Relaxed structures from a DFT study of an adatom of H on the S face on free-standing monolayer MoSSe (Janus 2H)

They can include metastable forms and reference structures, such as a clean host or a free molecule. Learned potentials proposed many of the starting structures, and made any amorphous part.

A slab (HMo36S36Se36, charge -1, net moment 2 μB), relaxed in r2SCAN+rVV10:
109
Lattice="19.4219 0 0 -9.7109 16.8198 0 0 0 19" pbc="T T F"
Se 3.267 1.854 7.287
Se 6.486 1.864 7.294
Se 9.71 1.866 7.291
Se 12.935 1.87 7.297
Se 16.144 1.863 7.294
Se -1.635 4.714 7.292
Se 1.61 4.672 7.318
Se 4.855 4.668 7.306
Se 8.09 4.672 7.296
Se 11.324 4.675 7.295
Se 14.556 4.679 7.305
Se -3.244 7.489 7.297
Se 0.001 7.483 7.301
Se 3.237 7.469 7.303
Se 6.472 7.474 7.298
Se 9.707 7.478 7.296
Se 12.944 7.479 7.295
Se -4.853 10.282 7.29
Se -1.615 10.283 7.291
Se 1.622 10.279 7.294
Se 4.857 10.278 7.297
Se 8.093 10.281 7.297
Se 11.328 10.281 7.296
Se -6.463 13.074 7.294
Se -3.229 13.079 7.288
Se 0.004 13.08 7.29
Se 3.239 13.079 7.294
Se 6.479 13.085 7.303
Se 9.715 13.085 7.305
Se -8.064 15.867 7.286
Se -4.842 15.878 7.299
Se -1.611 15.881 7.288
Se 1.617 15.881 7.291
Se 4.85 15.882 7.301
Se 8.088 15.893 7.317
Se -0.03 1.885 7.424
Mo 16.153 0.007 9
Mo 1.744 2.807 9.017
Mo 4.875 2.786 8.992
Mo 8.099 2.799 8.984
Mo 11.316 2.803 8.984
Mo 14.539 2.799 8.996
Mo 17.638 2.904 9.023
Mo -3.246 5.635 8.996
Mo -0.024 5.631 9
Mo 3.242 5.608 8.999
Mo 6.475 5.606 8.988
Mo 9.708 5.608 8.984
Mo 12.937 5.614 8.987
Mo -4.862 8.423 8.984
Mo -1.617 8.425 8.986
Mo 1.617 8.419 8.989
Mo 4.858 8.41 8.988
Mo 8.089 8.412 8.986
Mo 11.327 8.413 8.984
Mo -6.467 11.21 8.984
Mo -3.233 11.217 8.981
Mo 0.003 11.216 8.982
Mo 3.237 11.214 8.985
Mo 6.475 11.211 8.988
Mo 9.712 11.213 8.988
Mo -8.066 14.009 8.992
Mo -4.84 14.006 8.983
Mo -1.614 14.015 8.98
Mo 1.618 14.013 8.982
Mo 4.847 14.014 8.988
Mo 8.094 14.011 8.998
Mo 9.771 16.706 9.017
Mo -6.455 16.809 8.993
Mo -3.22 16.812 8.983
Mo -0.001 16.815 8.981
Mo 3.226 16.812 8.986
S -0.032 1.886 10.361
S 3.298 1.842 10.544
S 6.497 1.858 10.509
S 9.709 1.863 10.506
S 12.92 1.863 10.509
S 16.113 1.859 10.545
S -1.646 4.743 10.547
S 1.618 4.69 10.517
S 4.865 4.665 10.509
S 8.094 4.67 10.506
S 11.322 4.673 10.505
S 14.549 4.683 10.506
S -3.246 7.505 10.509
S -0.002 7.498 10.512
S 3.238 7.482 10.511
S 6.474 7.476 10.508
S 9.709 7.477 10.505
S 12.944 7.482 10.505
S -4.851 10.285 10.506
S -1.616 10.29 10.506
S 1.619 10.286 10.508
S 4.855 10.28 10.508
S 8.093 10.279 10.508
S 11.332 10.279 10.506
S -6.453 13.068 10.509
S -3.225 13.079 10.506
S 0.002 13.082 10.504
S 3.232 13.079 10.508
S 6.469 13.078 10.51
S 9.723 13.077 10.509
S -8.038 15.846 10.544
S -4.831 15.872 10.505
S -1.609 15.878 10.506
S 1.611 15.879 10.506
S 4.836 15.877 10.512
S 8.077 15.876 10.517
H 0.008 1.863 11.714

A slab (HMo36S36Se36, charge -1), relaxed in HSE06:
109
Lattice="19.289 0 0 -9.6445 16.7047 0 0 0 19" pbc="T T F"
Se 3.248 1.839 7.289
Se 6.445 1.85 7.328
Se 9.652 1.853 7.346
Se 4.831 4.645 7.317
Se 8.048 4.641 7.337
Se 1.61 4.678 7.288
Se 3.217 7.44 7.328
Se 6.436 7.433 7.337
Se 1.603 10.212 7.347
Se 4.824 10.216 7.346
Se -1.606 15.771 7.347
Se -0.029 1.839 7.398
Se 12.866 1.855 7.362
Se 16.092 1.858 7.405
Se -1.604 4.61 7.395
Se 11.263 4.641 7.358
Se 14.479 4.635 7.376
Se -3.209 7.409 7.376
Se -0.007 7.421 7.352
Se 9.653 7.429 7.354
Se 12.867 7.424 7.368
Se -4.823 10.208 7.37
Se -1.612 10.205 7.362
Se 8.043 10.217 7.358
Se 11.255 10.215 7.368
Se -6.44 13.005 7.376
Se -3.22 12.99 7.362
Se -0.003 12.991 7.353
Se 3.214 12.995 7.353
Se 6.432 12.999 7.362
Se 9.647 13.005 7.376
Se -8.061 15.794 7.395
Se -4.829 15.772 7.353
Se 1.609 15.775 7.353
Se 4.824 15.778 7.365
Se 8.047 15.791 7.404
Mo 1.653 2.811 8.904
Mo 3.226 0.021 9.031
Mo 6.434 0.001 9.023
Mo 4.832 2.783 8.992
Mo 8.039 2.783 9.019
Mo 11.249 2.78 9.037
Mo 0.025 5.567 9.03
Mo 3.218 5.577 8.992
Mo 6.435 5.571 9.009
Mo 9.647 5.568 9.03
Mo 12.862 5.567 9.049
Mo -1.602 8.353 9.046
Mo 1.61 8.356 9.022
Mo 4.823 8.355 9.019
Mo 8.038 8.354 9.03
Mo 11.254 8.353 9.044
Mo -3.213 11.138 9.047
Mo 0 11.137 9.036
Mo 3.212 11.136 9.03
Mo 6.426 11.136 9.036
Mo 9.645 11.139 9.049
Mo -4.819 13.925 9.046
Mo -1.607 13.92 9.036
Mo 1.604 13.918 9.034
Mo 4.814 13.917 9.043
Mo -0.002 16.702 9.03
Mo 3.208 16.699 9.043
Mo 19.259 0.02 9.128
Mo 17.685 2.748 9.127
Mo 14.452 2.782 9.059
Mo 16.076 5.56 9.066
Mo -4.819 8.351 9.052
Mo -6.428 11.14 9.052
Mo 8.028 13.908 9.059
Mo 11.246 13.926 9.066
Mo 6.407 16.691 9.069
S 3.191 1.895 10.51
S 6.422 1.862 10.529
S 9.635 1.854 10.544
S 1.629 4.6 10.51
S 4.819 4.638 10.506
S 8.03 4.639 10.534
S 0.018 7.42 10.546
S 3.216 7.415 10.529
S 6.425 7.419 10.534
S 9.64 7.421 10.549
S 1.609 10.204 10.545
S 4.816 10.201 10.544
S -4.817 15.794 10.547
S -1.61 15.78 10.545
S 12.839 1.848 10.563
S 16.03 1.839 10.59
S 11.245 4.637 10.552
S 14.461 4.638 10.575
S -1.578 4.658 10.574
S -3.207 7.426 10.567
S 12.859 7.425 10.563
S -4.818 10.21 10.565
S -1.6 10.211 10.559
S 8.031 10.204 10.552
S 11.252 10.208 10.563
S -6.424 12.998 10.568
S -3.209 12.997 10.56
S -0.001 12.992 10.551
S 3.206 12.985 10.551
S 6.413 12.979 10.563
S 9.64 12.988 10.576
S 8 15.747 10.589
S -8.007 15.793 10.574
S 1.597 15.772 10.551
S 4.796 15.761 10.571
S -0.203 1.738 10.865
H 18.127 1.181 11.712

A slab (HMo36S36Se36, charge -1, net moment 2 μB), relaxed in HSE06:
109
Lattice="19.289 0 0 -9.6445 16.7047 0 0 0 19" pbc="T T F"
Se 3.26 1.829 7.297
Se 6.448 1.847 7.307
Se 9.643 1.852 7.303
Se 12.839 1.856 7.311
Se 16.019 1.85 7.314
Se 1.586 4.627 7.348
Se 4.815 4.629 7.327
Se 8.031 4.64 7.31
Se 11.243 4.644 7.31
Se 14.45 4.649 7.324
Se -1.631 4.691 7.313
Se -3.226 7.442 7.311
Se -0.001 7.431 7.316
Se 3.212 7.41 7.32
Se 6.424 7.421 7.314
Se 9.637 7.428 7.31
Se 12.851 7.43 7.31
Se -4.82 10.212 7.303
Se -1.602 10.211 7.302
Se 1.614 10.205 7.309
Se 4.826 10.206 7.313
Se 8.037 10.214 7.315
Se 11.249 10.213 7.31
Se -6.413 12.981 7.308
Se -3.201 12.986 7.299
Se 0.01 12.987 7.301
Se 3.221 12.989 7.309
Se 6.44 13.002 7.321
Se 9.65 13.003 7.328
Se -7.993 15.751 7.298
Se -4.799 15.763 7.315
Se -1.595 15.767 7.299
Se 1.608 15.77 7.303
Se 4.817 15.773 7.318
Se 8.038 15.8 7.349
Se -0.037 1.877 7.466
Mo 16.023 0.014 9.017
Mo 1.768 2.761 9.036
Mo 4.854 2.754 9.003
Mo 8.045 2.778 8.99
Mo 11.234 2.782 8.99
Mo 14.422 2.78 9.008
Mo 17.48 2.902 9.044
Mo -3.234 5.61 9.007
Mo -0.039 5.605 9.016
Mo 3.213 5.568 9.01
Mo 6.429 5.564 8.996
Mo 9.636 5.57 8.991
Mo 12.841 5.578 8.994
Mo -4.83 8.369 8.99
Mo -1.608 8.372 8.992
Mo 1.608 8.359 8.997
Mo 4.821 8.351 8.996
Mo 8.032 8.355 8.993
Mo 11.246 8.358 8.991
Mo -6.42 11.132 8.99
Mo -3.207 11.138 8.985
Mo 0.005 11.138 8.986
Mo 3.216 11.135 8.992
Mo 6.43 11.138 8.997
Mo 9.647 11.138 8.997
Mo -7.995 13.907 9.004
Mo -4.798 13.903 8.989
Mo -1.596 13.914 8.983
Mo 1.609 13.915 8.987
Mo 4.817 13.917 8.998
Mo 8.037 13.921 9.012
Mo -9.546 16.577 9.037
Mo -6.394 16.684 9.006
Mo -3.187 16.693 8.989
Mo 0.002 16.696 8.985
Mo 3.197 16.696 8.993
S -0.042 1.88 10.354
S 6.464 1.838 10.512
S 9.642 1.846 10.506
S 12.819 1.848 10.513
S 4.831 4.628 10.51
S 8.037 4.636 10.507
S 11.238 4.642 10.506
S 1.599 4.65 10.519
S 14.439 4.656 10.508
S 3.214 7.428 10.515
S 6.428 7.423 10.509
S 9.639 7.427 10.506
S 12.851 7.435 10.506
S -3.228 7.464 10.513
S -0.006 7.456 10.519
S -4.815 10.215 10.506
S -1.603 10.221 10.507
S 1.609 10.214 10.508
S 4.821 10.208 10.509
S 8.037 10.21 10.51
S 11.255 10.21 10.507
S -6.397 12.972 10.513
S -3.195 12.985 10.505
S 0.006 12.989 10.503
S 3.21 12.988 10.508
S 6.426 12.99 10.516
S 9.659 12.991 10.511
S -4.781 15.753 10.508
S -1.591 15.763 10.505
S 1.599 15.766 10.507
S 4.792 15.765 10.52
S 8.024 15.778 10.52
S 3.304 1.812 10.564
S 15.974 1.846 10.561
S -1.649 4.733 10.562
S -7.955 15.722 10.565
H 0.004 1.856 11.703

A slab (HMo36S36Se36, charge -1), relaxed in HSE06:
109
Lattice="19.289 0 0 -9.6445 16.7047 0 0 0 19" pbc="T T F"
Se 3.266 1.826 7.297
Se 6.45 1.847 7.31
Se 9.643 1.853 7.306
Se 12.836 1.859 7.313
Se 16.019 1.861 7.316
Se 4.812 4.63 7.329
Se 8.029 4.642 7.313
Se 11.239 4.646 7.313
Se -1.638 4.685 7.317
Se 14.445 4.653 7.326
Se -3.228 7.442 7.313
Se -0.003 7.429 7.319
Se 3.209 7.409 7.322
Se 6.422 7.423 7.317
Se 9.634 7.431 7.313
Se 12.848 7.433 7.313
Se -4.82 10.211 7.306
Se -1.602 10.21 7.305
Se 1.613 10.204 7.312
Se 4.824 10.208 7.316
Se 8.035 10.217 7.317
Se 11.247 10.216 7.313
Se -6.411 12.98 7.309
Se -3.199 12.985 7.301
Se 0.01 12.987 7.304
Se 3.222 12.991 7.312
Se 6.44 13.006 7.322
Se 9.649 13.008 7.329
Se -7.985 15.748 7.296
Se -4.794 15.761 7.316
Se -1.593 15.767 7.301
Se 1.608 15.771 7.305
Se 4.816 15.778 7.318
Se 1.58 4.623 7.35
Se 8.038 15.811 7.35
Se -0.03 1.874 7.465
Mo 16.016 0.033 9.018
Mo 1.772 2.752 9.037
Mo 4.855 2.754 9.005
Mo 8.045 2.779 8.993
Mo 11.232 2.785 8.993
Mo 14.42 2.782 9.01
Mo 17.484 2.895 9.041
Mo -3.236 5.609 9.01
Mo -0.055 5.601 9.018
Mo 3.209 5.567 9.012
Mo 6.426 5.566 8.999
Mo 9.633 5.573 8.994
Mo 12.837 5.582 8.997
Mo -4.832 8.369 8.993
Mo -1.61 8.372 8.995
Mo 1.605 8.356 9
Mo 4.818 8.352 8.998
Mo 8.03 8.357 8.996
Mo 11.243 8.361 8.994
Mo -6.421 11.132 8.993
Mo -3.206 11.138 8.988
Mo 0.004 11.137 8.989
Mo 3.215 11.136 8.994
Mo 6.429 11.141 8.998
Mo 9.646 11.142 8.999
Mo -7.994 13.908 9.005
Mo -4.796 13.902 8.991
Mo -1.595 13.913 8.986
Mo 1.609 13.917 8.989
Mo 4.818 13.921 9
Mo 8.036 13.928 9.011
Mo -9.532 16.579 9.036
Mo -6.388 16.681 9.007
Mo -3.185 16.692 8.991
Mo 0.003 16.697 8.988
Mo 3.196 16.698 8.995
S -0.039 1.879 10.355
S 6.464 1.838 10.514
S 9.641 1.847 10.508
S 12.817 1.849 10.515
S 1.592 4.644 10.516
S 4.826 4.628 10.512
S 8.034 4.638 10.51
S 11.235 4.644 10.509
S 14.435 4.659 10.511
S 3.212 7.426 10.517
S 6.425 7.424 10.511
S 9.636 7.43 10.508
S 12.848 7.437 10.509
S -3.229 7.463 10.515
S -0.009 7.453 10.521
S -4.816 10.216 10.508
S -1.603 10.22 10.509
S 1.608 10.213 10.51
S 4.82 10.21 10.511
S 8.035 10.213 10.511
S 11.253 10.213 10.51
S -6.397 12.972 10.514
S -3.194 12.984 10.508
S 0.007 12.989 10.505
S 3.211 12.99 10.51
S 6.427 12.996 10.517
S 9.657 12.996 10.512
S -4.777 15.751 10.51
S -1.589 15.763 10.508
S 1.599 15.768 10.509
S 4.792 15.771 10.521
S 8.026 15.79 10.515
S 3.309 1.807 10.567
S 15.976 1.857 10.561
S -1.656 4.723 10.56
S -7.947 15.721 10.567
H -0.005 1.861 11.704

A slab (HMo36S36Se36, charge -2, net moment 1 μB), relaxed in r2SCAN+rVV10:
109
Lattice="19.4219 0 0 -9.7109 16.8198 0 0 0 19" pbc="T T F"
Se 9.707 1.868 7.342
Se 12.937 1.865 7.32
Se 16.161 1.861 7.281
Se -1.621 4.7 7.281
Se 11.322 4.675 7.331
Se 14.561 4.678 7.312
Se -3.237 7.49 7.321
Se 0.01 7.47 7.346
Se 9.705 7.481 7.348
Se 12.944 7.484 7.332
Se -4.855 10.287 7.342
Se -1.612 10.283 7.342
Se 0.005 13.081 7.349
Se 1.62 15.881 7.341
Se 4.866 15.883 7.345
Se 0.028 1.855 7.378
Se 3.219 1.872 7.395
Se 6.469 1.869 7.356
Se 1.617 4.646 7.381
Se 4.846 4.668 7.368
Se 8.084 4.674 7.353
Se 3.234 7.461 7.368
Se 6.468 7.477 7.362
Se 1.625 10.276 7.356
Se 4.858 10.28 7.364
Se 8.091 10.287 7.362
Se 11.326 10.289 7.353
Se -6.474 13.09 7.356
Se -3.235 13.086 7.35
Se 3.244 13.081 7.356
Se 6.487 13.096 7.367
Se 9.712 13.097 7.369
Se -8.103 15.903 7.395
Se -4.858 15.889 7.36
Se -1.619 15.885 7.35
Se 8.117 15.904 7.38
Mo 17.769 2.825 8.912
Mo 6.481 -0.001 9.044
Mo 9.716 0 9.031
Mo 12.949 0.006 9.024
Mo 16.179 0.033 9.026
Mo 8.096 2.8 9.039
Mo 11.334 2.805 9.019
Mo 14.563 2.801 8.992
Mo -3.234 5.613 8.992
Mo -0.029 5.599 9.027
Mo 6.472 5.606 9.048
Mo 9.713 5.608 9.031
Mo 12.946 5.61 9.012
Mo -4.853 8.409 9.02
Mo -1.619 8.409 9.025
Mo 1.616 8.409 9.045
Mo 8.094 8.412 9.046
Mo 11.332 8.412 9.03
Mo -6.468 11.216 9.039
Mo -3.232 11.212 9.031
Mo 0.003 11.214 9.037
Mo 3.236 11.216 9.049
Mo 9.712 11.219 9.049
Mo -4.849 14.015 9.045
Mo -1.612 14.015 9.038
Mo 1.621 14.017 9.036
Mo 4.857 14.022 9.044
Mo 0.028 0.037 9.12
Mo 1.602 2.765 9.119
Mo 4.871 2.803 9.057
Mo 3.236 5.599 9.065
Mo 4.851 8.41 9.051
Mo 6.475 11.221 9.051
Mo -8.081 14.007 9.057
Mo 8.099 14.025 9.064
Mo -6.457 16.811 9.071
S 9.725 1.87 10.549
S 12.96 1.877 10.536
S 16.213 1.906 10.52
S -1.636 4.632 10.519
S 11.338 4.671 10.541
S 14.574 4.67 10.512
S -3.236 7.464 10.536
S 12.954 7.472 10.541
S -4.847 10.27 10.55
S 4.858 15.906 10.549
S 3.272 1.859 10.593
S 6.492 1.864 10.57
S 1.591 4.686 10.575
S 4.862 4.671 10.579
S 8.1 4.672 10.557
S -0.014 7.466 10.55
S 3.23 7.478 10.572
S 6.475 7.476 10.567
S 9.72 7.473 10.555
S -1.618 10.274 10.551
S 1.613 10.279 10.565
S 4.855 10.282 10.569
S 8.094 10.282 10.567
S 11.336 10.275 10.558
S -6.459 13.072 10.571
S -3.228 13.075 10.557
S 0.006 13.082 10.557
S 3.235 13.09 10.565
S 6.471 13.09 10.572
S 9.718 13.082 10.578
S -8.064 15.863 10.594
S -4.831 15.874 10.576
S -1.607 15.885 10.557
S 1.625 15.89 10.551
S 8.068 15.906 10.575
S 0.185 1.765 10.853
H 1.151 1.209 11.719

A slab (HMo36S36Se36, charge -2, net moment 1 μB), relaxed in r2SCAN+rVV10:
109
Lattice="19.4219 0 0 -9.7109 16.8198 0 0 0 19" pbc="T T F"
Se 3.236 1.862 7.329
Se 6.473 1.87 7.322
Se 9.712 1.872 7.317
Se 12.949 1.876 7.322
Se 16.174 1.861 7.336
Se -1.631 4.729 7.281
Se 1.611 4.677 7.329
Se 4.851 4.671 7.325
Se 8.09 4.672 7.32
Se 11.33 4.675 7.316
Se 14.566 4.68 7.325
Se -3.24 7.497 7.313
Se 0.003 7.49 7.319
Se 3.237 7.476 7.321
Se 6.473 7.473 7.32
Se 9.71 7.474 7.319
Se 12.949 7.478 7.317
Se -4.849 10.283 7.306
Se -1.612 10.289 7.309
Se 1.624 10.285 7.31
Se 4.858 10.278 7.317
Se 8.095 10.277 7.316
Se 11.332 10.278 7.316
Se -6.459 13.071 7.314
Se -3.226 13.084 7.309
Se 0.006 13.087 7.312
Se 3.241 13.083 7.316
Se 6.479 13.078 7.321
Se 9.717 13.077 7.325
Se -8.055 15.85 7.286
Se -4.844 15.883 7.321
Se -1.611 15.888 7.311
Se 1.622 15.89 7.317
Se 4.851 15.883 7.315
Se 8.079 15.873 7.333
Se -0.044 1.844 7.434
Mo 9.709 -0.001 9.003
Mo 1.669 2.835 9.029
Mo 4.861 2.806 9.015
Mo 8.095 2.805 9.008
Mo 11.325 2.812 9.006
Mo 14.556 2.809 9.017
Mo 17.701 2.963 9.032
Mo -3.224 5.639 9.008
Mo -0.029 5.624 9.011
Mo 3.241 5.611 9.015
Mo 6.47 5.604 9.009
Mo 9.713 5.603 9.006
Mo 12.943 5.61 9.006
Mo -4.855 8.43 9.001
Mo -1.616 8.43 9.001
Mo 1.619 8.428 9.005
Mo 4.857 8.412 9.007
Mo 8.091 8.414 9.006
Mo 11.331 8.411 9.003
Mo -6.458 11.204 9.001
Mo -3.234 11.216 8.997
Mo 0.009 11.216 8.999
Mo 3.235 11.213 9.003
Mo 6.478 11.204 9.006
Mo 9.711 11.205 9.006
Mo -8.061 14.013 9.009
Mo -4.839 14.011 9.002
Mo -1.612 14.024 9
Mo 1.621 14.019 9.002
Mo 4.851 14.021 9.007
Mo 8.091 14.003 9.017
Mo 9.783 16.65 9.033
Mo -6.477 16.789 9.011
Mo -3.222 16.812 9.005
Mo 3.239 16.814 9.008
Mo 6.446 16.795 9.02
S -0.056 1.839 10.365
S 3.256 1.852 10.535
S 6.482 1.864 10.526
S 9.712 1.868 10.524
S 12.937 1.869 10.527
S 16.158 1.865 10.534
S 1.612 4.699 10.535
S 4.857 4.674 10.531
S 8.093 4.673 10.525
S 11.329 4.675 10.526
S 14.566 4.692 10.521
S -3.241 7.508 10.523
S 0 7.499 10.523
S 3.236 7.486 10.526
S 6.475 7.476 10.525
S 9.712 7.475 10.522
S 12.95 7.482 10.521
S -4.846 10.285 10.523
S -1.614 10.293 10.52
S 1.62 10.289 10.525
S 4.855 10.28 10.524
S 8.094 10.276 10.526
S 11.336 10.277 10.521
S -6.45 13.064 10.523
S -3.224 13.081 10.52
S 0.004 13.085 10.519
S 3.235 13.081 10.523
S 6.467 13.07 10.527
S 9.727 13.07 10.522
S -4.838 15.876 10.523
S -1.61 15.883 10.525
S 1.616 15.885 10.523
S 4.838 15.875 10.536
S 8.073 15.855 10.54
S -1.638 4.76 10.581
S -8.032 15.828 10.578
H 0 1.874 11.719

A slab (HMo36S36Se36, charge -2, net moment 3 μB), relaxed in r2SCAN+rVV10:
109
Lattice="19.4219 0 0 -9.7109 16.8198 0 0 0 19" pbc="T T F"
Se 3.273 1.851 7.304
Se 6.483 1.869 7.312
Se 9.713 1.866 7.308
Se 12.944 1.869 7.313
Se 16.157 1.85 7.307
Se -1.618 4.711 7.305
Se 1.618 4.707 7.307
Se 4.857 4.673 7.322
Se 8.092 4.672 7.314
Se 11.333 4.672 7.315
Se 14.567 4.673 7.322
Se -3.239 7.482 7.313
Se 0.001 7.486 7.315
Se 3.241 7.48 7.313
Se 6.474 7.474 7.314
Se 9.713 7.476 7.317
Se 12.951 7.475 7.315
Se -4.852 10.281 7.308
Se -1.617 10.283 7.306
Se 1.62 10.283 7.306
Se 4.854 10.28 7.308
Se 8.094 10.281 7.314
Se 11.331 10.281 7.315
Se -6.47 13.078 7.313
Se -3.232 13.08 7.306
Se 0.002 13.082 7.306
Se 3.235 13.08 7.306
Se 6.472 13.076 7.312
Se 9.713 13.082 7.322
Se -8.06 15.869 7.306
Se -4.845 15.881 7.315
Se -1.613 15.884 7.306
Se 1.617 15.884 7.306
Se 4.849 15.881 7.315
Se 8.061 15.865 7.305
Se 0.001 1.869 7.469
Mo 4.874 2.79 9.012
Mo 8.103 2.801 9.002
Mo 11.323 2.801 9.002
Mo 14.553 2.79 9.012
Mo 1.778 2.888 9.038
Mo 17.652 2.898 9.038
Mo -3.232 5.629 9.013
Mo -0.002 5.635 9.013
Mo 3.234 5.627 9.012
Mo 6.478 5.608 9.005
Mo 9.712 5.603 9.003
Mo 12.947 5.608 9.005
Mo -4.856 8.42 9.002
Mo -1.616 8.427 9.001
Mo 1.619 8.426 9.001
Mo 4.858 8.418 9.002
Mo 8.09 8.412 9.003
Mo 11.335 8.413 9.003
Mo -6.466 11.208 9.002
Mo -3.231 11.216 8.997
Mo 0.001 11.216 8.996
Mo 3.234 11.216 8.997
Mo 6.468 11.207 9.002
Mo 9.712 11.211 9.005
Mo -8.071 14.011 9.012
Mo -4.84 14.01 9.001
Mo -1.615 14.016 8.996
Mo 1.618 14.016 8.995
Mo 4.842 14.009 9.001
Mo 8.073 14.009 9.012
Mo 9.708 16.642 9.038
Mo -6.447 16.809 9.013
Mo -3.222 16.811 9.001
Mo 0.002 16.815 8.997
Mo 3.225 16.811 9.001
Mo 6.453 16.804 9.013
S 0.002 1.869 10.34
S 6.497 1.86 10.526
S 9.713 1.861 10.522
S 12.93 1.86 10.526
S 4.862 4.675 10.521
S 8.095 4.67 10.522
S 11.33 4.67 10.522
S 14.563 4.675 10.522
S -3.238 7.499 10.526
S 0.001 7.503 10.524
S 3.24 7.497 10.526
S 6.474 7.478 10.522
S 9.712 7.476 10.521
S 12.951 7.478 10.523
S -4.848 10.284 10.522
S -1.615 10.29 10.521
S 1.618 10.29 10.521
S 4.85 10.282 10.522
S 8.091 10.279 10.522
S 11.334 10.28 10.522
S -6.455 13.071 10.526
S -3.225 13.079 10.521
S 0.002 13.082 10.517
S 3.228 13.078 10.521
S 6.457 13.069 10.526
S 9.713 13.077 10.521
S -4.83 15.872 10.524
S -1.608 15.879 10.521
S 1.612 15.878 10.521
S 4.833 15.872 10.524
S 3.299 1.845 10.562
S 16.132 1.844 10.559
S -1.625 4.737 10.563
S 1.626 4.732 10.559
S 8.043 15.846 10.562
S -8.042 15.851 10.559
H 0.001 1.868 11.696

A slab (HMo36S36Se36, charge -2, net moment 1 μB), relaxed in r2SCAN+rVV10:
109
Lattice="19.4219 0 0 -9.7109 16.8198 0 0 0 19" pbc="T T F"
Se 8.114 15.892 7.105
Se 16.18 1.836 7.237
Se -0.004 1.853 7.22
Se 3.237 1.867 7.212
Se 6.475 1.867 7.206
Se 9.713 1.868 7.204
Se 12.947 1.873 7.211
Se -1.617 4.656 7.212
Se 1.617 4.665 7.209
Se 4.856 4.672 7.206
Se 8.095 4.672 7.203
Se 11.332 4.673 7.203
Se 14.574 4.671 7.201
Se -3.229 7.473 7.207
Se 0.005 7.473 7.207
Se 3.24 7.478 7.206
Se 6.476 7.476 7.204
Se 9.715 7.475 7.203
Se 12.955 7.477 7.202
Se -4.851 10.283 7.206
Se -1.611 10.28 7.204
Se 1.628 10.284 7.209
Se 4.864 10.289 7.207
Se 8.097 10.275 7.21
Se 11.334 10.283 7.201
Se -6.483 13.088 7.21
Se -3.234 13.084 7.206
Se 0.012 13.085 7.209
Se 3.264 13.096 7.218
Se 6.506 13.097 7.233
Se 9.686 13.092 7.233
Se -8.107 15.888 7.22
Se -4.859 15.885 7.207
Se -1.613 15.884 7.205
Se 1.632 15.885 7.206
Se 4.888 15.908 7.237
Mo 3.253 0.009 8.906
Mo 12.923 0.022 8.91
Mo 1.636 2.808 8.907
Mo 4.86 2.804 8.895
Mo 8.095 2.804 8.892
Mo 11.326 2.808 8.896
Mo 14.536 2.826 8.906
Mo 17.802 2.8 8.909
Mo -3.235 5.603 8.897
Mo 0.002 5.603 8.897
Mo 3.235 5.608 8.895
Mo 6.478 5.606 8.893
Mo 9.714 5.607 8.889
Mo 12.958 5.609 8.891
Mo -4.848 8.412 8.89
Mo -1.613 8.414 8.894
Mo 1.624 8.412 8.896
Mo 4.856 8.416 8.894
Mo 8.096 8.404 8.896
Mo 11.338 8.415 8.891
Mo -6.473 11.213 8.896
Mo -3.228 11.212 8.894
Mo 0.005 11.214 8.894
Mo 3.248 11.216 8.901
Mo 6.484 11.182 8.91
Mo 9.718 11.175 8.904
Mo -8.092 14.014 8.906
Mo -4.855 14.018 8.895
Mo -1.612 14.017 8.895
Mo 1.628 14.023 8.901
Mo 4.873 14.026 8.911
Mo 8.104 14.134 8.925
Mo -3.235 16.814 8.894
Mo 0.006 16.814 8.893
Mo 6.587 16.763 8.927
Mo 9.647 16.779 8.913
S 0.008 1.868 10.423
S 3.25 1.873 10.423
S 6.478 1.867 10.413
S 9.709 1.866 10.413
S 12.935 1.883 10.427
S 16.168 1.869 10.421
S -1.617 4.671 10.422
S 1.621 4.676 10.421
S 4.858 4.673 10.413
S 8.097 4.673 10.411
S 11.332 4.679 10.412
S 14.566 4.684 10.426
S -3.232 7.478 10.413
S 0.003 7.476 10.415
S 3.24 7.478 10.415
S 6.473 7.473 10.413
S 9.72 7.472 10.411
S 12.956 7.478 10.411
S -4.849 10.278 10.412
S -1.612 10.281 10.415
S 1.622 10.282 10.417
S 4.856 10.274 10.427
S 8.1 10.26 10.426
S 11.342 10.271 10.424
S -6.47 13.081 10.42
S -3.233 13.081 10.414
S 0.006 13.081 10.416
S 3.251 13.089 10.424
S 6.493 13.075 10.425
S 9.708 13.066 10.42
S -8.085 15.889 10.422
S -4.847 15.882 10.42
S -1.614 15.884 10.415
S 1.615 15.886 10.428
S 4.859 15.905 10.426
S 8.138 15.897 10.491
H 8.317 15.94 11.895
